Relaxed surfaces of Cr2SiO5 (I41/amd)

Miller indices refer to the conventional cell with roughly a = 5.3 Å, c = 12.3 Å. A slab's termination, or an adsorbate's site, needn't be the most stable one. Unless it was free, the lattice is the bulk crystal's, which may come from another functional.

A (001) slab (8 Cr, 20 O and 4 Si atoms), relaxed in r2SCAN:
32
Lattice="5.3144 0 0 0.0007 5.3144 0 0 0 26.4927" pbc="T T F"
Cr 2.654 0.136 7.569
O 1.277 1.237 7.605
O 4.052 1.216 7.587
Si 5.313 1.323 8.584
O 2.666 4.081 8.707
O 5.309 2.723 9.415
O 5.313 0.021 9.58
Cr 1.32 3.984 10.192
Cr 3.992 3.986 10.197
O 2.655 2.656 10.8
O 2.656 5.23 10.933
Si 2.657 1.326 11.726
O 0.004 3.95 11.712
O 1.291 1.343 12.593
O 4.024 1.341 12.592
Cr 0.001 0.001 13.238
Cr 0.001 2.658 13.255
O 1.292 4 13.899
O 4.024 3.998 13.9
O 0.003 1.293 14.78
Si 2.657 3.983 14.766
O 2.655 2.573 15.559
O 2.655 5.313 15.692
Cr 1.32 1.327 16.3
Cr 3.992 1.328 16.295
O 5.313 2.678 16.912
O 5.31 0.066 17.078
O 2.665 1.423 17.785
Si 5.312 3.981 17.908
Cr 2.652 2.793 18.923
O 1.273 3.892 18.89
O 4.048 3.875 18.902

A (001) slab (8 Cr, 20 O and 4 Si atoms, net moment 0.1 μB), relaxed in r2SCAN with the first 12 atoms held:
32
Lattice="5.3144 0 0 0.0007 5.3144 0 0 0 25.6256" pbc="T T F"
Cr 1.329 1.329 10.853
Cr 3.986 1.329 10.853
O 5.313 0.038 11.512
O 0.001 2.62 11.512
O 2.657 1.329 12.379
Si 0.001 3.986 12.379
O 1.367 3.985 13.246
O 3.949 3.987 13.246
Cr 2.657 0 13.906
Cr 2.658 2.657 13.906
O 1.366 1.328 14.565
O 3.948 1.33 14.565
O 1.239 1.413 7.256
O 4.073 1.412 7.256
Cr 5.312 2.454 7.833
Cr 5.312 0.117 7.916
O 1.273 3.978 8.326
O 4.037 3.978 8.322
Si 2.656 3.981 9.2
O 5.312 1.327 9.391
O 2.657 0.023 10.129
O 2.658 2.632 10.136
Si 0 1.318 15.423
O 2.653 3.984 15.44
O 5.314 5.237 16.244
O 5.306 2.684 16.291
Cr 3.968 3.979 16.942
Cr 1.277 3.969 17.069
O 2.606 2.656 17.673
O 2.625 5.303 17.676
O 0.14 4.002 18.353
Si 2.253 1.317 18.59

A (112) slab (16 Cr, 40 O and 8 Si atoms), relaxed in r2SCAN:
64
Lattice="7.1701 0 0 0 7.5152 0 0 0 27.0821" pbc="T T F"
O 6.592 6.308 7.303
O 2.308 5.72 7.484
Cr 1.119 7.023 7.645
O 3.69 3.679 8.377
O 2.397 1.003 8.634
Si 2.488 4.658 8.713
Cr 4.265 1.98 8.813
Si 6.024 6.643 8.791
O 6.063 2.569 8.925
O 4.698 0.015 8.961
Cr 0.702 1.899 9.006
O 1.135 3.788 9.023
O 0.187 0.048 9.175
O 5.989 5.47 9.893
O 2.646 5.646 10.013
Cr 6.794 3.753 10.32
Cr 3.221 7.5 10.279
O 3.806 1.824 10.658
O 0.459 2.066 10.846
O 5.292 3.744 11.609
O 1.746 7.496 11.62
Si 4.025 2.802 11.945
O 0.439 4.751 11.91
Cr 2.249 5.628 11.927
Cr 5.805 5.628 11.869
O 4.043 6.585 11.903
Si 0.501 0.934 12.009
O 6.369 -0.001 12.229
O 2.768 3.758 12.294
O 4.24 1.826 13.214
O 0.669 1.884 13.307
Cr 4.862 -0.001 13.521
Cr 1.248 3.757 13.557
O 5.441 5.641 13.77
O 1.87 5.584 13.863
O 3.342 0.001 14.784
O 6.911 3.757 14.849
Si 5.609 4.691 15.069
Si 2.085 6.56 15.133
O 5.671 0.993 15.168
Cr 0.306 1.87 15.208
Cr 3.861 1.871 15.151
O 2.067 2.827 15.174
O 4.364 3.739 15.457
O 0.818 7.502 15.469
O 5.652 5.824 16.232
O 2.304 5.582 16.42
Cr 2.889 3.743 16.798
Cr 6.486 7.511 16.757
O 3.464 1.889 17.065
O 0.121 1.713 17.185
O 5.923 3.806 17.902
O 4.975 0.03 18.055
O 1.412 3.773 18.116
Cr 5.408 5.657 18.071
O 0.047 6.327 18.152
Si 0.086 2.885 18.286
Cr 1.845 5.738 18.265
Si 3.622 0.9 18.365
O 3.713 4.76 18.443
O 2.42 7.437 18.701
Cr 4.992 3.266 19.433
O 3.802 1.962 19.594
O 6.688 2.55 19.775

A (102) slab (24 Cr, 60 O and 12 Si atoms), relaxed in r2SCAN:
96
Lattice="5.3144 0 0 -0.0013 16.1902 0 0 0 26.3064" pbc="T T F"
O 4.144 4.731 7.4
O 5.039 2.269 7.499
O 2.415 2.815 7.604
Cr 5.033 6.209 7.662
O 1.338 12.837 7.766
Si 3.889 3.252 8.037
Cr 1.24 1.58 8.226
O 4.12 7.637 8.178
O 4.028 11.41 8.169
Cr 3.989 9.656 8.348
O 3.972 13.959 8.409
O 1.299 5.996 8.494
Si 4.014 15.507 8.527
O 0.125 16.125 8.648
O 2.691 0.125 8.676
Cr 0.058 12.647 9.061
Cr 2.623 12.641 9.06
O 2.634 9.105 9.549
O 3.983 3.247 9.702
O 5.239 9.226 9.688
O 1.354 11.364 9.819
Si 1.345 5.757 10.095
O 1.361 13.876 10.118
Cr 1.371 15.845 10.146
O 1.302 1.698 10.151
Cr 3.986 7.782 10.169
Si 1.335 9.827 10.211
O 4.002 12.423 10.545
O 1.33 4.212 10.592
O 2.72 6.392 10.673
O 5.305 6.433 10.712
Cr 2.672 2.886 11.122
Cr 5.302 2.886 11.127
O 0.053 15.505 11.552
O 2.66 15.492 11.564
O 3.993 1.517 11.667
O 1.37 9.484 11.771
O 3.991 4.014 12.144
Cr 3.999 6.03 12.143
Si 4.002 12.12 12.112
Cr 1.348 14.106 12.125
O 3.99 8.044 12.172
Si 4.011 16.165 12.161
O 1.341 2.516 12.546
O 4.008 10.551 12.556
O 0.049 12.766 12.733
O 2.633 12.754 12.726
Cr 0.027 9.213 13.15
Cr 2.684 9.214 13.166
O 2.704 5.66 13.571
O 5.288 5.671 13.573
O 1.352 7.875 13.757
O 4 15.912 13.755
Si 1.355 2.262 14.139
O 1.339 10.38 14.148
Cr 4.003 4.32 14.177
Si 1.343 6.304 14.192
Cr 1.347 12.396 14.158
O 1.342 14.413 14.156
O 4.03 8.945 14.543
O 1.339 0.72 14.634
O 0.008 2.939 14.745
O 2.716 2.916 14.742
Cr 0.02 15.542 15.177
Cr 2.65 15.54 15.174
O 0.078 12.034 15.637
O 2.665 12.001 15.576
O 3.998 14.217 15.709
O 1.337 5.998 15.758
O 3.972 0.539 16.148
Si 4.029 8.603 16.105
Cr 4.027 2.58 16.155
O 4 4.55 16.185
Cr 1.358 10.658 16.152
Si 4.014 12.672 16.204
O 3.998 7.065 16.493
O 1.33 15.176 16.597
O 0.056 9.274 16.726
O 2.664 9.266 16.673
Cr 2.708 5.78 17.243
Cr 5.274 5.779 17.244
O 0.026 2.111 17.633
O 2.776 2.291 17.646
Si 1.354 2.915 17.774
O 3.953 12.429 17.804
O 1.314 4.463 17.891
Cr 1.394 8.765 17.968
Cr 3.898 0.649 18.073
O 1.299 7.01 18.133
O 1.419 10.789 18.148
Si 1.232 15.165 18.261
O 3.987 5.583 18.538
Cr 2.376 12.21 18.634
O 5.073 15.606 18.694
O 2.386 16.141 18.802
O 1.476 13.682 18.894
